Relaxed surfaces of Ce3Pd4Si4 (Immm)

Miller indices refer to the conventional cell with roughly a = 4.1 Å, b = 4.2 Å, c = 24.7 Å. A slab's termination, or an adsorbate's site, needn't be the most stable one. Unless it was free, the lattice is the bulk crystal's, which may come from another functional.

A (001) slab (12 Ce, 16 Pd and 16 Si atoms), relaxed in RPBE:
44
Lattice="8.2408 0 0 0.0082 8.5207 0 0 0 28.0815" pbc="T T F"
Ce 4.125 4.258 7.545
Ce 4.129 8.518 7.545
Si 2.784 2.13 8.966
Si 5.462 2.128 8.967
Si 2.788 6.39 8.966
Si 5.466 6.388 8.967
Pd 2.295 0 10.177
Pd 2.299 4.261 10.177
Pd 5.956 4.258 10.178
Pd 5.96 8.518 10.178
Ce 0.004 2.132 11.272
Ce 0.008 6.392 11.272
Ce 4.12 2.13 11.697
Ce 4.124 6.39 11.697
Si 2.002 0.001 12.635
Si 6.231 0 12.63
Si 2.006 4.262 12.635
Si 6.235 4.26 12.63
Pd 8.222 0.001 14.023
Pd 2.04 2.131 14.027
Pd 8.226 4.261 14.023
Pd 2.044 6.392 14.027
Pd 4.142 0 14.055
Pd 6.201 2.131 14.058
Pd 4.146 4.261 14.055
Pd 6.205 6.391 14.058
Si 4.18 2.13 15.446
Si 4.184 6.39 15.446
Si 8.192 2.131 15.451
Si 8.196 6.392 15.451
Ce 2.062 0.001 16.384
Ce 2.066 4.262 16.384
Ce 6.178 -0.001 16.81
Ce 6.182 4.26 16.81
Pd 0.23 2.134 17.904
Pd 3.887 2.131 17.904
Pd 0.235 6.394 17.904
Pd 3.892 6.391 17.904
Si 0.72 0.004 19.115
Si 3.398 0.002 19.116
Si 0.724 4.264 19.115
Si 3.402 4.262 19.116
Ce 2.061 2.134 20.537
Ce 2.065 6.394 20.537

A (001) slab with S added as an adsorbate (12 Ce, 16 Pd, 1 S and 16 Si atoms, net moment 0.4 μB), relaxed in RPBE with the first 26 atoms held:
45
Lattice="8.2408 0 0 0.0082 8.5207 0 0 0 28.0815" pbc="T T F"
Ce 4.125 4.258 6.295
Ce 4.129 8.518 6.295
Si 2.784 2.13 7.716
Si 5.462 2.128 7.717
Si 2.788 6.39 7.716
Si 5.466 6.388 7.717
Pd 2.295 0 8.927
Pd 2.299 4.261 8.927
Pd 5.956 4.258 8.928
Pd 5.96 8.518 8.928
Ce 0.004 2.132 10.022
Ce 0.008 6.392 10.022
Ce 4.12 2.13 10.447
Ce 4.124 6.39 10.447
Si 2.002 0.001 11.385
Si 6.231 0 11.38
Si 2.006 4.262 11.385
Si 6.235 4.26 11.38
Pd 4.142 0 12.805
Pd 8.222 0.001 12.773
Pd 2.04 2.131 12.777
Pd 6.201 2.131 12.808
Pd 4.146 4.261 12.805
Pd 8.226 4.261 12.773
Pd 2.044 6.392 12.777
Pd 6.205 6.391 12.808
Si 4.156 2.143 14.168
Si 8.208 2.139 14.197
Si 4.16 6.377 14.169
Si 8.213 6.384 14.197
Ce 2.082 0.002 15.118
Ce 2.053 4.262 15.332
Ce 6.156 4.259 15.484
Ce 6.199 8.52 15.523
Pd 4.102 2.113 16.628
Pd 4.108 6.409 16.628
Pd 0.076 2.104 16.671
Pd 0.081 6.422 16.671
Si 0.854 0.003 17.795
Si 3.466 0.001 17.78
Si 0.219 4.263 17.801
Si 3.903 4.261 17.807
Ce 2.125 2.286 19.091
Ce 2.131 6.24 19.092
S 0.435 4.264 20.072
